Relaxed structures: P4/nmm LaOF(100) on P-4m2 AlInAs2(100) [zincblende (110)]

1 cell of LaOF(100) on 1 of AlInAs2(100), with [010] along [010]; the film is strained by +2.0% and +1.7% in the plane and −1.5% along its normal. The learned potential PET-MAD placed the film on the substrate, for up to three pairs of terminations. DFT then relaxed up to 6 Å on each side of the interface, with the rest of the substrate held and the rest of the film rigid, and the same atoms of each slab alone.

The interface (6 Al, 12 As, 9 F, 6 In, 9 La and 9 O atoms), relaxed in r2SCAN+rVV10:
51
Lattice="4.1398 0 0 0 5.8982 0 0 0 53.76" pbc="T T F"
As 2.068 4.077 6.571
In 4.138 5.458 7.225
As 0.001 1.599 8.816
Al 2.072 2.947 8.752
As 2.074 4.267 10.874
In 0.004 5.884 10.912
As 0 1.601 12.958
Al 2.07 2.949 12.958
In 0 0 15.027
As 2.07 4.297 15.027
As 0 1.601 17.097
Al 2.07 2.949 17.097
In 0 0 19.167
As 2.07 4.297 19.167
As 0 1.601 21.237
Al 2.07 2.949 21.237
In 0 0 23.307
As 2.07 4.297 23.307
As 0.001 1.601 25.372
Al 2.071 2.956 25.385
In 0.002 5.893 27.428
As 2.072 4.279 27.47
Al 2.072 2.748 29.439
As 0.002 1.492 29.576
O 2.073 3.598 30.996
La 0.003 4.883 31.356
F 2.073 0.133 31.999
La 2.073 2.237 33.22
O 0.003 3.538 33.204
F 0.003 0.674 33.43
O 2.073 3.526 35.222
F 2.073 0.569 35.281
La 0.003 4.801 35.261
F 0.002 0.565 37.246
La 2.073 2.241 37.245
O 0.004 3.487 37.246
F 2.073 0.543 39.245
O 2.073 3.52 39.247
La 0.004 4.765 39.246
F 0.002 0.565 41.246
La 2.073 2.241 41.245
O 0.004 3.487 41.245
La 0.003 4.784 43.207
F 2.073 0.567 43.254
O 2.072 3.537 43.25
F 0.005 0.583 45.249
La 2.072 2.292 45.346
O 0.003 3.549 45.265
La 0.002 4.846 47.128
F 2.075 0.592 47.175
O 2.07 3.733 47.197

The strained slab of P4/nmm LaOF(100) alone (9 F, 9 La and 9 O atoms), relaxed in r2SCAN+rVV10:
27
Lattice="4.1398 0 0 0 5.8982 0 0 0 30.24" pbc="T T F"
F 2.076 0.539 7.218
O 2.076 3.702 7.172
La 0.005 4.819 7.284
La 2.076 2.257 9.025
F 0.006 0.551 9.139
O 0.006 3.501 9.112
F 2.075 0.548 11.12
O 2.076 3.523 11.12
La 0.006 4.767 11.158
F 0.005 0.537 13.121
La 2.075 2.213 13.12
O 0.006 3.459 13.12
F 2.075 0.515 15.119
O 2.075 3.492 15.121
La 0.006 4.737 15.12
F 0.005 0.537 17.121
La 2.075 2.213 17.119
O 0.006 3.459 17.12
F 2.076 0.539 19.129
O 2.075 3.509 19.124
La 0.005 4.756 19.081
F 0.007 0.554 21.123
O 0.006 3.521 21.139
La 2.075 2.264 21.221
F 2.077 0.564 23.049
La 0.005 4.818 23.002
O 2.072 3.705 23.071

The interface (6 Al, 12 As, 9 F, 6 In, 9 La and 9 O atoms), relaxed in r2SCAN+rVV10:
51
Lattice="4.1398 0 0 0 5.8982 0 0 0 56" pbc="T T F"
As 4.136 1.471 7.455
Al 2.066 2.555 8.197
In 0.002 0.035 9.686
As 2.07 4.321 9.865
As 0 1.577 11.852
Al 2.07 2.933 11.907
In 0 0 13.95
As 2.07 4.297 13.95
As 0 1.601 16.02
Al 2.07 2.949 16.02
In 0 0 18.09
As 2.07 4.297 18.09
As 0 1.601 20.16
Al 2.07 2.949 20.16
In 0 0 22.229
As 2.07 4.297 22.229
As 0 1.601 24.299
Al 2.07 2.949 24.299
As 2.07 4.32 26.338
In 0 0.027 26.402
Al 2.069 2.994 28.403
As 4.139 1.626 28.501
In 4.139 5.709 30.413
As 2.069 4.214 30.496
O 4.139 0.675 32.41
La 2.068 1.966 32.686
F 4.138 3.289 33.088
O 2.069 0.619 34.545
La 4.138 5.246 34.529
F 2.068 3.609 34.68
O 4.138 0.643 36.562
La 2.069 1.897 36.593
F 4.138 3.579 36.589
O 2.069 0.59 38.574
F 2.067 3.567 38.575
La 4.138 5.242 38.574
O 4.138 0.623 40.575
La 2.069 1.868 40.574
F 4.138 3.544 40.573
O 2.069 0.59 42.574
F 2.067 3.567 42.575
La 4.138 5.242 42.573
La 2.068 1.887 44.535
O 4.137 0.64 44.578
F 4.139 3.568 44.583
O 2.069 0.652 46.593
F 2.07 3.584 46.577
La 4.138 5.293 46.674
O 4.135 0.836 48.525
La 2.067 1.949 48.456
F 0 3.593 48.503
